Relaxed structures from a DFT study of O on C's site next to a vacancy of Si in SiC (P63mc)

They can include metastable forms and reference structures, such as a clean host or a free molecule. Learned potentials proposed many of the starting structures, and made any amorphous part.

A periodic cell (C79OSi79, net moment 2 μB), relaxed in HSE06:
159
Lattice="-6.1558 10.6622 0 7.6948 -2.6655 -10.0772 -12.3116 -5.3311 0" pbc="T T T"
Si -3.079 -5.323 -10.075
Si -7.679 -2.654 -10.064
Si -4.608 -2.655 -10.067
Si 7.676 -2.653 -10.072
Si -3.077 -0.012 -10.067
Si 3.078 -0.004 -10.076
Si -4.616 2.644 -10.064
Si -3.079 5.332 -10.075
Si -0.016 5.332 -10.075
C -6.156 -5.329 -8.186
C -3.073 -5.337 -8.189
C -7.697 -2.67 -8.184
C -4.605 -2.674 -8.182
C -1.532 -2.67 -8.187
C 1.54 -2.67 -8.186
C 4.615 -2.663 -8.186
C -9.211 0.016 -8.227
C -3.065 -0.006 -8.182
C 0.008 0 -8.187
C 3.077 -0.002 -8.185
C -7.696 2.635 -8.225
C -10.777 2.667 -8.186
C -4.612 2.667 -8.184
C -1.537 2.665 -8.189
C 1.545 2.67 -8.192
C -6.154 5.321 -8.192
C -3.076 5.333 -8.185
C 0.001 5.336 -8.187
C -6.138 -0.012 -8.074
Si -4.618 -6.216 -7.556
Si -3.074 -3.556 -7.555
Si 0.001 -3.559 -7.558
Si -6.15 -3.549 -7.559
Si -7.664 -0.886 -7.583
Si -4.617 -0.888 -7.573
Si -1.535 -0.89 -7.557
Si 1.54 -0.891 -7.557
Si 4.618 -0.887 -7.555
Si -6.141 1.747 -7.583
Si -9.236 1.778 -7.561
Si -3.076 1.77 -7.559
Si 0.002 1.778 -7.561
Si 3.082 1.776 -7.557
Si -7.693 4.433 -7.569
Si -4.613 4.436 -7.557
Si -1.539 4.44 -7.557
Si 1.545 4.447 -7.572
Si -3.077 7.108 -7.554
Si -0.007 7.113 -7.55
C -7.697 -6.218 -5.655
C -9.236 -3.557 -5.658
C -6.154 -3.553 -5.663
C -3.073 -3.56 -5.66
C -10.767 -0.882 -5.677
C -7.705 -0.894 -5.667
C -4.603 -0.897 -5.657
C -1.534 -0.891 -5.661
C 1.538 -0.889 -5.659
C -12.32 1.784 -5.651
C -9.232 1.775 -5.671
C -6.156 1.785 -5.667
C -3.076 1.776 -5.662
C 0.001 1.78 -5.664
C -10.773 4.442 -5.663
C -7.694 4.433 -5.673
C -4.615 4.443 -5.664
C -1.538 4.444 -5.663
C -6.154 7.105 -5.658
C -3.078 7.111 -5.655
Si -6.153 -0.003 -5.063
Si -6.154 -5.327 -5.039
Si -7.694 -2.663 -5.043
Si -4.612 -2.665 -5.039
Si -1.541 -2.667 -5.04
Si -12.31 0.002 -5.04
Si -9.228 -0.002 -5.041
Si -3.078 -0.003 -5.04
Si -0.003 0.003 -5.042
Si 3.075 0 -5.042
Si -13.86 2.673 -5.021
Si -10.771 2.665 -5.038
Si -7.69 2.66 -5.041
Si -4.619 2.664 -5.042
Si -1.541 2.667 -5.039
Si 1.539 2.671 -5.045
Si -9.233 5.327 -5.04
Si -6.155 5.325 -5.043
Si -3.078 5.33 -5.039
Si -4.619 7.997 -5.042
C -10.776 -2.657 -3.154
C -12.309 0.007 -3.159
C -9.233 0 -3.151
C -6.156 -0.003 -3.159
C -10.774 2.661 -3.157
C -7.696 2.665 -3.151
C -4.617 2.666 -3.151
C -12.314 5.33 -3.156
C -6.158 5.332 -3.151
C -3.081 5.335 -3.156
C -9.243 -5.33 -3.134
C -7.697 -2.67 -3.15
C -4.617 -2.67 -3.148
C -3.078 0.002 -3.148
C -0.006 0.006 -3.15
C -13.876 2.681 -3.094
C -1.54 2.672 -3.148
C -9.235 5.327 -3.149
C -7.7 7.997 -3.15
C -4.624 8.004 -3.134
Si -15.418 3.57 -2.551
Si -10.788 -4.427 -2.524
Si -7.687 -4.445 -2.528
Si -12.315 -1.765 -2.514
Si -9.233 -1.775 -2.521
Si -6.155 -1.778 -2.525
Si -3.084 -1.775 -2.52
Si -13.85 0.885 -2.495
Si -10.772 0.89 -2.516
Si -7.691 0.886 -2.523
Si -4.621 0.887 -2.523
Si -1.547 0.897 -2.518
Si -9.237 3.549 -2.513
Si -12.306 3.555 -2.496
Si -6.155 3.552 -2.521
Si -3.081 3.559 -2.515
Si -10.775 6.216 -2.514
Si -7.699 6.218 -2.519
Si -4.614 6.214 -2.529
Si -6.176 8.894 -2.523
C -13.84 0.731 -0.666
C -12.165 3.622 -0.667
O -15.659 3.707 -0.745
C -10.784 -4.44 -0.627
C -12.301 -1.784 -0.621
C -9.23 -1.784 -0.625
C -6.162 -1.79 -0.626
C -10.76 0.881 -0.623
C -7.687 0.888 -0.625
C -4.623 0.883 -0.625
C -1.546 0.897 -0.623
C -9.216 3.548 -0.62
C -6.144 3.565 -0.625
C -3.09 3.552 -0.62
C -13.868 6.177 -0.633
C -10.773 6.229 -0.62
C -7.695 6.224 -0.623
C -4.594 6.257 -0.634
C -9.238 8.892 -0.624
C -6.171 8.896 -0.627
Si -13.852 -2.653 0
Si -7.701 -2.678 -0.002
Si -9.227 -0.001 -0.001
Si -6.159 -0.008 -0.001
Si -3.083 0.005 0
Si -7.684 2.668 0
Si -9.238 5.324 -0.001
Si -6.152 5.342 -0.002
Si -15.418 5.368 -0.009
Si -4.667 8.003 -0.01

A periodic cell (C79OSi79, charge -1, net moment 1 μB), relaxed in HSE06:
159
Lattice="-6.1558 10.6622 0 7.6948 -2.6655 -10.0772 -12.3116 -5.3311 0" pbc="T T T"
Si -3.065 -5.329 -10.054
Si -1.515 -2.655 -10.063
Si -6.149 -0.015 -10.07
Si -3.07 0 -10.075
Si 6.152 -0.001 -10.076
Si 3.078 5.321 -10.075
C -6.159 -5.332 -8.185
C -3.083 -5.334 -8.178
C -7.695 -2.666 -8.188
C -4.616 -2.667 -8.186
C -1.538 -2.656 -8.182
C 1.537 -2.661 -8.188
C 4.618 -2.664 -8.187
C -9.229 -0.001 -8.187
C -6.155 -0.003 -8.185
C -3.08 0.007 -8.188
C -0.001 0.005 -8.188
C 3.076 0.006 -8.184
C -10.766 2.669 -8.191
C -7.672 2.675 -8.219
C -4.645 2.681 -8.224
C -1.548 2.674 -8.194
C 1.537 2.669 -8.188
C -3.084 5.335 -8.192
C 0.003 5.332 -8.188
C -6.176 5.335 -8.074
Si -4.614 -6.214 -7.554
Si -6.155 -3.555 -7.556
Si -3.066 -3.555 -7.559
Si 0 -3.596 -7.581
Si -7.693 -0.895 -7.551
Si -4.613 -0.891 -7.555
Si -1.537 -0.89 -7.555
Si 1.536 -0.898 -7.563
Si 4.612 -0.89 -7.56
Si -9.224 1.782 -7.57
Si -6.156 1.78 -7.56
Si -3.09 1.788 -7.571
Si -0.007 1.78 -7.563
Si 3.076 1.776 -7.556
Si 1.536 4.445 -7.557
Si -7.656 4.477 -7.57
Si -4.669 4.487 -7.589
Si -1.555 4.455 -7.565
Si -3.091 7.107 -7.567
Si -0.001 7.109 -7.562
C -7.697 -6.221 -5.66
C -9.233 -3.554 -5.659
C -6.157 -3.556 -5.658
C -3.074 -3.555 -5.665
C -10.77 -0.888 -5.664
C -7.693 -0.898 -5.654
C -4.618 -0.889 -5.664
C -1.542 -0.881 -5.659
C 1.54 -0.883 -5.658
C -12.309 1.776 -5.664
C -9.229 1.777 -5.676
C -6.158 1.782 -5.672
C -3.086 1.781 -5.673
C -0.005 1.78 -5.668
C -10.78 4.442 -5.656
C -7.721 4.428 -5.651
C -4.602 4.433 -5.662
C -1.536 4.445 -5.666
C -6.157 7.132 -5.653
C -3.08 7.108 -5.662
Si -6.159 5.333 -5.081
Si -6.16 -5.332 -5.042
Si -7.693 -2.675 -5.019
Si -4.61 -2.667 -5.037
Si -1.533 -2.663 -5.037
Si -9.23 0.002 -5.043
Si -6.155 0.006 -5.035
Si -3.082 0.003 -5.038
Si -0.003 0.002 -5.041
Si 3.076 -0.001 -5.044
Si -10.769 2.664 -5.044
Si -7.697 2.672 -5.035
Si -4.618 2.676 -5.039
Si -1.545 2.669 -5.045
Si 1.535 2.665 -5.044
Si -9.232 5.328 -5.036
Si -3.083 5.326 -5.044
Si 0 5.329 -5.041
Si -4.624 7.996 -5.042
Si -1.543 7.99 -5.045
C -10.774 -2.669 -3.162
C -4.616 -2.67 -3.165
C -9.227 0.002 -3.164
C -6.163 0.005 -3.165
C -13.847 2.66 -3.15
C -10.768 2.661 -3.153
C -1.541 2.665 -3.153
C -6.158 5.332 -3.163
C -9.228 -5.337 -3.134
C -7.69 -2.689 -3.103
C -12.307 -0.004 -3.149
C -3.083 0.001 -3.148
C 0.002 0.001 -3.148
C -7.695 2.664 -3.147
C -4.62 2.663 -3.149
C -12.316 5.326 -3.134
C -9.24 5.334 -3.145
C -3.076 5.331 -3.149
C -7.697 8.002 -3.146
C -4.613 7.996 -3.147
Si -7.693 -4.463 -2.551
Si -10.773 -4.436 -2.528
Si -12.31 -1.783 -2.517
Si -9.232 -1.773 -2.516
Si -6.135 -1.762 -2.46
Si -3.087 -1.779 -2.506
Si -13.849 0.88 -2.519
Si -10.763 0.882 -2.515
Si -7.688 0.886 -2.515
Si -4.628 0.884 -2.504
Si -1.544 0.887 -2.519
Si -15.389 3.537 -2.521
Si -12.306 3.539 -2.523
Si -9.229 3.556 -2.519
Si -6.156 3.558 -2.524
Si -3.083 3.552 -2.52
Si -10.771 6.235 -2.525
Si -7.694 6.222 -2.525
Si -4.622 6.214 -2.527
Si -6.156 8.882 -2.519
C -9.4 -1.671 -0.689
C -6.034 -1.692 -0.686
O -13.856 5.912 -0.747
C -10.725 -4.44 -0.632
C -12.319 -1.787 -0.621
C -13.845 0.885 -0.623
C -10.772 0.902 -0.622
C -7.687 0.901 -0.625
C -4.606 0.921 -0.614
C -1.524 0.888 -0.624
C -15.381 3.541 -0.624
C -12.312 3.552 -0.626
C -9.235 3.563 -0.624
C -6.155 3.562 -0.625
C -3.075 3.563 -0.624
C -10.814 6.232 -0.635
C -7.703 6.224 -0.626
C -4.618 6.217 -0.626
C -9.209 8.877 -0.616
C -6.139 8.886 -0.622
Si -12.301 -0.006 0.001
Si -6.152 -0.039 -0.015
Si -3.084 -0.004 -0.005
Si -7.691 2.666 -0.003
Si -4.614 2.673 0
Si -18.454 5.329 -0.001
Si -15.401 5.292 -0.002
Si -12.291 5.306 -0.007
Si -9.25 5.341 -0.005
Si -6.163 5.331 -0.002
Si -3.076 5.33 -0.001
Si -10.824 8.042 -0.013
Si -7.69 8.003 -0.001

A periodic cell (C79OSi79, charge +1, net moment 1 μB), relaxed in HSE06:
159
Lattice="-6.1558 10.6622 0 7.6948 -2.6655 -10.0772 -12.3116 -5.3311 0" pbc="T T T"
Si -4.589 -2.672 -10.061
Si 7.673 -2.653 -10.073
Si -3.053 -0.02 -10.062
Si -4.612 2.677 -10.061
Si 4.604 2.657 -10.061
C -6.157 -5.33 -8.187
C -3.075 -5.338 -8.192
C -7.7 -2.672 -8.185
C -4.604 -2.676 -8.183
C -1.533 -2.67 -8.188
C 1.54 -2.67 -8.187
C 4.615 -2.663 -8.187
C -9.213 0.017 -8.23
C -3.062 -0.006 -8.183
C 0.007 0 -8.189
C 3.077 -0.003 -8.186
C -7.698 2.636 -8.229
C -10.778 2.667 -8.188
C -4.612 2.671 -8.186
C -1.538 2.666 -8.191
C 1.544 2.67 -8.194
C -6.155 5.323 -8.194
C -3.076 5.335 -8.187
C 0 5.336 -8.19
C -6.138 -0.012 -8.005
Si -4.619 -6.217 -7.557
Si -6.152 -3.554 -7.558
Si -3.068 -3.561 -7.553
Si 0.003 -3.558 -7.558
Si -7.7 -0.904 -7.568
Si -4.583 -0.907 -7.556
Si -1.527 -0.892 -7.555
Si 1.54 -0.892 -7.558
Si 4.616 -0.889 -7.555
Si -9.24 1.78 -7.561
Si -6.144 1.786 -7.569
Si -3.072 1.774 -7.557
Si 0.001 1.778 -7.561
Si 3.075 1.77 -7.555
Si -7.694 4.438 -7.57
Si -4.612 4.445 -7.556
Si -1.539 4.442 -7.558
Si 1.538 4.445 -7.573
Si -3.077 7.111 -7.554
Si -0.009 7.113 -7.552
C -7.697 -6.219 -5.653
C -9.236 -3.558 -5.659
C -6.155 -3.552 -5.666
C -3.074 -3.559 -5.662
C -10.767 -0.882 -5.679
C -7.702 -0.892 -5.665
C -4.607 -0.894 -5.655
C -1.535 -0.89 -5.662
C 1.537 -0.889 -5.66
C -12.32 1.784 -5.651
C -9.233 1.776 -5.674
C -6.157 1.782 -5.666
C -3.077 1.776 -5.664
C 0 1.78 -5.666
C -10.773 4.443 -5.666
C -7.695 4.433 -5.675
C -4.617 4.443 -5.666
C -1.538 4.444 -5.666
C -6.155 7.105 -5.659
C -3.078 7.112 -5.653
Si -6.154 -0.003 -5.051
Si -6.154 -5.327 -5.045
Si -7.695 -2.668 -5.042
Si -4.613 -2.669 -5.038
Si -1.54 -2.666 -5.04
Si -9.233 0.001 -5.041
Si -3.074 0 -5.038
Si -0.003 0.004 -5.043
Si 3.073 -0.001 -5.043
Si -13.859 2.672 -5.022
Si -10.771 2.666 -5.043
Si -7.695 2.663 -5.041
Si -4.615 2.666 -5.042
Si -1.54 2.668 -5.041
Si 1.537 2.67 -5.047
Si -9.233 5.327 -5.042
Si -6.156 5.326 -5.044
Si -3.079 5.328 -5.045
Si 0.001 5.332 -5.046
Si -4.619 7.998 -5.043
C -10.776 -2.658 -3.156
C -7.697 -2.668 -3.152
C -4.617 -2.667 -3.151
C -12.309 0.004 -3.162
C -9.234 0.001 -3.153
C -6.158 -0.003 -3.157
C -0.007 0.006 -3.151
C -10.772 2.662 -3.16
C -7.696 2.665 -3.153
C -4.619 2.664 -3.153
C -1.542 2.671 -3.151
C -12.312 5.335 -3.161
C -9.234 5.329 -3.152
C -6.158 5.332 -3.153
C -3.084 5.331 -3.16
C -7.7 7.997 -3.151
C -9.243 -5.33 -3.133
C -3.079 0.002 -3.15
C -13.874 2.68 -3.079
C -4.624 8.004 -3.133
Si -15.422 3.572 -2.551
Si -10.79 -4.428 -2.527
Si -7.689 -4.443 -2.532
Si -12.316 -1.77 -2.521
Si -9.235 -1.775 -2.524
Si -6.156 -1.778 -2.524
Si -3.083 -1.774 -2.521
Si -13.854 0.874 -2.521
Si -10.773 0.889 -2.522
Si -7.693 0.887 -2.523
Si -4.622 0.887 -2.523
Si -1.548 0.896 -2.52
Si -12.299 3.563 -2.521
Si -9.234 3.552 -2.52
Si -6.156 3.553 -2.524
Si -3.083 3.554 -2.521
Si -10.772 6.221 -2.521
Si -7.698 6.22 -2.522
Si -4.617 6.214 -2.533
Si -6.177 8.895 -2.526
C -13.846 0.68 -0.678
O -15.645 3.699 -0.735
C -12.125 3.652 -0.679
C -10.787 -4.439 -0.63
C -12.307 -1.786 -0.625
C -9.233 -1.782 -0.628
C -6.164 -1.789 -0.628
C -10.763 0.882 -0.626
C -7.689 0.889 -0.626
C -4.624 0.883 -0.626
C -1.548 0.896 -0.625
C -3.091 3.547 -0.625
C -9.216 3.552 -0.625
C -6.146 3.566 -0.628
C -13.87 6.179 -0.635
C -10.769 6.233 -0.625
C -7.695 6.225 -0.626
C -4.596 6.258 -0.636
C -9.238 8.893 -0.626
C -6.172 8.898 -0.629
Si -10.773 -2.658 0
Si -7.702 -2.673 -0.003
Si -9.224 -0.003 -0.001
Si -6.16 -0.007 -0.001
Si -3.085 0.005 0
Si -7.683 2.667 -0.001
Si -4.622 2.658 0.001
Si -1.544 2.672 0
Si -9.235 5.329 -0.002
Si -6.157 5.341 -0.003
Si -15.422 5.374 -0.013
Si -10.773 8.004 0.001
Si -7.712 7.999 0
Si -4.676 8.003 -0.013

A periodic cell (C79OSi79, charge -1, net moment 1 μB), relaxed in HSE06:
159
Lattice="-6.1558 10.6622 0 7.6948 -2.6655 -10.0772 -12.3116 -5.3311 0" pbc="T T T"
Si -3.08 -5.329 -10.075
Si 7.679 -2.657 -10.072
Si -3.077 -0.025 -10.063
Si -4.618 2.65 -10.054
Si -3.079 5.331 -10.075
Si -0.012 5.33 -10.076
C -6.156 -5.328 -8.188
C -3.074 -5.335 -8.187
C -7.692 -2.661 -8.193
C -4.613 -2.665 -8.191
C -1.536 -2.669 -8.188
C 1.537 -2.67 -8.186
C 4.614 -2.663 -8.188
C -9.209 0.017 -8.226
C -3.072 -0.005 -8.181
C 0.004 -0.001 -8.187
C 3.075 -0.002 -8.185
C -7.697 2.64 -8.217
C -10.777 2.667 -8.186
C -4.615 2.668 -8.179
C -1.537 2.665 -8.188
C 1.546 2.67 -8.194
C -6.156 5.322 -8.191
C -3.077 5.334 -8.186
C 0.002 5.334 -8.189
C -6.144 0.015 -8.074
Si -4.619 -6.213 -7.559
Si -0.003 -3.559 -7.559
Si -6.152 -3.538 -7.568
Si -3.088 -3.547 -7.564
Si -7.632 -0.865 -7.591
Si -4.655 -0.867 -7.581
Si -1.543 -0.889 -7.558
Si 1.539 -0.889 -7.558
Si 4.618 -0.883 -7.559
Si -6.145 1.725 -7.569
Si -9.233 1.776 -7.562
Si -3.081 1.769 -7.558
Si 0.003 1.779 -7.561
Si 3.094 1.784 -7.566
Si -7.696 4.432 -7.567
Si -4.615 4.434 -7.555
Si -1.538 4.44 -7.557
Si 1.553 4.448 -7.574
Si -3.078 7.109 -7.555
Si -0.006 7.113 -7.553
C -7.696 -6.218 -5.66
C -9.236 -3.558 -5.662
C -3.076 -3.558 -5.663
C -6.155 -3.55 -5.666
C -10.768 -0.883 -5.681
C -7.712 -0.898 -5.663
C -4.597 -0.899 -5.653
C -1.534 -0.889 -5.66
C 1.537 -0.889 -5.659
C -12.32 1.784 -5.656
C -9.231 1.775 -5.67
C -6.157 1.804 -5.65
C -3.079 1.777 -5.659
C 0 1.78 -5.664
C -10.774 4.442 -5.665
C -7.697 4.437 -5.67
C -4.616 4.446 -5.665
C -1.538 4.445 -5.665
C -6.155 7.106 -5.658
C -3.078 7.113 -5.658
Si -6.155 0 -5.08
Si -6.155 -5.322 -5.046
Si -7.696 -2.66 -5.045
Si -4.614 -2.66 -5.041
Si -1.543 -2.666 -5.042
Si -12.308 0.002 -5.04
Si -9.226 -0.007 -5.041
Si -3.082 -0.005 -5.039
Si -0.004 0.004 -5.042
Si 3.077 0.001 -5.045
Si -13.858 2.673 -5.02
Si -10.769 2.663 -5.042
Si -7.688 2.663 -5.035
Si -4.622 2.668 -5.035
Si -1.543 2.669 -5.036
Si 1.54 2.671 -5.046
Si -9.235 5.33 -5.042
Si -6.156 5.325 -5.042
Si -3.08 5.331 -5.037
Si -4.618 7.997 -5.042
C -10.775 -2.66 -3.155
C -12.304 0.006 -3.169
C -6.157 -0.003 -3.163
C -10.773 2.66 -3.163
C -12.314 5.331 -3.162
C -6.159 5.331 -3.151
C -3.086 5.334 -3.166
C -7.699 7.996 -3.15
C -9.241 -5.333 -3.136
C -7.697 -2.674 -3.148
C -4.618 -2.671 -3.147
C -9.234 0 -3.15
C -3.076 0.003 -3.145
C -0.005 0.006 -3.149
C -13.874 2.674 -3.104
C -7.7 2.666 -3.145
C -4.614 2.667 -3.145
C -1.54 2.674 -3.147
C -9.237 5.327 -3.149
C -4.622 8.003 -3.136
Si -15.409 3.562 -2.552
Si -10.785 -4.43 -2.522
Si -7.687 -4.448 -2.528
Si -12.315 -1.76 -2.507
Si -9.234 -1.776 -2.522
Si -6.157 -1.777 -2.527
Si -3.085 -1.774 -2.52
Si -13.85 0.865 -2.462
Si -10.777 0.886 -2.518
Si -7.692 0.884 -2.524
Si -4.624 0.887 -2.524
Si -1.547 0.9 -2.516
Si -12.308 3.55 -2.516
Si -9.24 3.547 -2.513
Si -6.155 3.55 -2.52
Si -3.079 3.565 -2.504
Si -10.778 6.216 -2.515
Si -7.699 6.216 -2.519
Si -4.61 6.211 -2.528
Si -6.172 8.893 -2.522
C -13.842 0.741 -0.688
C -12.135 3.642 -0.689
O -15.655 3.705 -0.749
C -10.777 -4.449 -0.625
C -12.29 -1.796 -0.618
C -9.23 -1.787 -0.625
C -6.164 -1.794 -0.626
C -10.766 0.876 -0.626
C -7.691 0.885 -0.624
C -4.628 0.875 -0.624
C -1.545 0.893 -0.622
C -9.22 3.546 -0.619
C -3.101 3.539 -0.615
C -6.147 3.561 -0.624
C -13.869 6.172 -0.631
C -10.774 6.228 -0.619
C -7.695 6.22 -0.623
C -4.593 6.25 -0.637
C -9.236 8.889 -0.624
C -6.165 8.891 -0.626
Si -7.703 -2.681 -0.001
Si -13.851 -2.649 -0.004
Si -15.33 0.023 -0.014
Si -12.35 0.022 -0.016
Si -9.237 -0.003 -0.003
Si -6.162 -0.011 -0.001
Si -3.083 0.004 -0.002
Si -7.687 2.665 -0.001
Si -4.617 2.657 0
Si -9.238 5.323 0
Si -6.144 5.34 -0.004
Si -15.415 5.356 -0.001
Si -4.654 7.993 -0.009

A periodic cell (C79OSi79, charge -2), relaxed in HSE06:
159
Lattice="-6.1558 10.6622 0 7.6948 -2.6655 -10.0772 -12.3116 -5.3311 0" pbc="T T T"
Si -6.15 -0.009 -10.072
C -6.163 -5.333 -8.185
C -3.081 -5.331 -8.191
C -7.696 -2.665 -8.19
C -4.616 -2.667 -8.189
C -1.539 -2.662 -8.193
C 1.539 -2.663 -8.189
C 4.618 -2.665 -8.187
C -9.228 0.001 -8.189
C -6.155 -0.001 -8.186
C -3.08 0.008 -8.188
C -0.003 0.002 -8.191
C 3.075 0.005 -8.184
C -10.766 2.67 -8.194
C -7.671 2.679 -8.224
C -4.641 2.682 -8.221
C -1.546 2.673 -8.195
C 1.537 2.668 -8.189
C -3.075 5.334 -8.189
C 0.007 5.332 -8.187
C -6.156 5.329 -8.042
Si -4.607 -6.208 -7.564
Si -6.153 -3.555 -7.559
Si -3.062 -3.559 -7.568
Si -0.001 -3.6 -7.587
Si -7.692 -0.893 -7.551
Si -4.612 -0.892 -7.559
Si -1.539 -0.901 -7.566
Si 1.535 -0.901 -7.565
Si 4.612 -0.89 -7.56
Si -9.222 1.787 -7.574
Si -6.155 1.784 -7.562
Si -3.089 1.786 -7.571
Si -0.008 1.775 -7.565
Si 3.077 1.776 -7.556
Si 1.539 4.445 -7.556
Si -7.652 4.485 -7.581
Si -4.66 4.486 -7.579
Si -1.55 4.455 -7.564
Si -3.091 7.105 -7.567
Si 0.001 7.11 -7.563
C -7.698 -6.221 -5.659
C -9.232 -3.553 -5.661
C -6.158 -3.555 -5.662
C -3.074 -3.556 -5.667
C -10.768 -0.889 -5.665
C -7.692 -0.896 -5.657
C -4.618 -0.889 -5.666
C -1.543 -0.884 -5.664
C 1.54 -0.882 -5.658
C -12.309 1.776 -5.664
C -9.229 1.778 -5.68
C -6.157 1.783 -5.672
C -3.084 1.779 -5.672
C -0.005 1.778 -5.671
C -10.781 4.443 -5.66
C -7.722 4.427 -5.654
C -4.591 4.428 -5.652
C -1.532 4.444 -5.664
C -6.156 7.135 -5.653
C -3.079 7.107 -5.661
Si -6.157 5.332 -5.093
Si -6.159 -5.33 -5.043
Si -7.693 -2.672 -5.011
Si -4.61 -2.67 -5.039
Si -1.533 -2.664 -5.039
Si -12.307 -0.004 -5.036
Si -9.228 0.002 -5.037
Si -6.156 0.005 -5.034
Si -3.082 0 -5.039
Si -0.005 0.001 -5.043
Si 3.076 0.002 -5.042
Si -10.768 2.665 -5.044
Si -7.699 2.674 -5.036
Si -4.616 2.673 -5.035
Si -1.543 2.667 -5.043
Si 1.535 2.663 -5.038
Si -9.232 5.328 -5.039
Si -3.079 5.324 -5.039
Si -4.625 7.996 -5.042
Si -1.542 7.99 -5.044
C -10.777 -2.675 -3.169
C -4.615 -2.672 -3.168
C -9.226 0.003 -3.169
C -6.163 0.003 -3.167
C -0.001 -0.001 -3.15
C -10.769 2.662 -3.154
C -1.543 2.664 -3.153
C -6.157 5.331 -3.167
C -9.228 -5.334 -3.134
C -7.696 -2.68 -3.111
C -12.305 -0.005 -3.147
C -3.084 -0.001 -3.148
C -13.846 2.66 -3.15
C -7.696 2.663 -3.148
C -4.621 2.659 -3.146
C -12.319 5.33 -3.135
C -9.24 5.333 -3.146
C -3.073 5.332 -3.145
C -7.698 8.001 -3.146
C -4.612 7.997 -3.147
Si -7.696 -4.445 -2.551
Si -10.776 -4.431 -2.528
Si -12.304 -1.786 -2.505
Si -9.25 -1.769 -2.459
Si -6.14 -1.768 -2.457
Si -3.089 -1.781 -2.504
Si -13.845 0.88 -2.516
Si -10.757 0.876 -2.505
Si -7.693 0.879 -2.514
Si -4.632 0.879 -2.501
Si -1.546 0.887 -2.519
Si -15.388 3.541 -2.52
Si -12.305 3.543 -2.522
Si -9.231 3.554 -2.52
Si -6.159 3.556 -2.525
Si -3.084 3.551 -2.518
Si -10.772 6.236 -2.526
Si -7.693 6.221 -2.528
Si -4.622 6.214 -2.528
Si -6.157 8.883 -2.52
C -9.39 -1.692 -0.693
C -6.003 -1.692 -0.69
O -13.855 5.917 -0.748
C -10.737 -4.435 -0.637
C -12.35 -1.791 -0.616
C -13.849 0.89 -0.622
C -10.78 0.921 -0.617
C -7.695 0.892 -0.627
C -4.609 0.921 -0.613
C -1.531 0.888 -0.624
C -15.382 3.549 -0.624
C -12.316 3.563 -0.625
C -9.237 3.563 -0.624
C -6.163 3.56 -0.625
C -3.089 3.564 -0.623
C -10.81 6.233 -0.635
C -7.702 6.223 -0.627
C -4.621 6.22 -0.627
C -9.197 8.874 -0.614
C -6.137 8.887 -0.623
Si -12.297 -5.325 -0.005
Si -10.733 -2.622 -0.015
Si -12.298 -0.009 -0.006
Si -9.228 -0.05 -0.02
Si -6.159 -0.049 -0.019
Si -3.086 -0.005 -0.006
Si -10.771 2.668 0.001
Si -7.698 2.652 -0.008
Si -4.621 2.672 -0.002
Si -1.554 2.668 0
Si -15.406 5.31 -0.009
Si -12.295 5.316 -0.007
Si -9.25 5.339 -0.007
Si -6.164 5.329 -0.004
Si -3.078 5.332 -0.003
Si -10.814 8.043 -0.013
Si -7.683 8.003 -0.002
Si -4.614 7.991 0
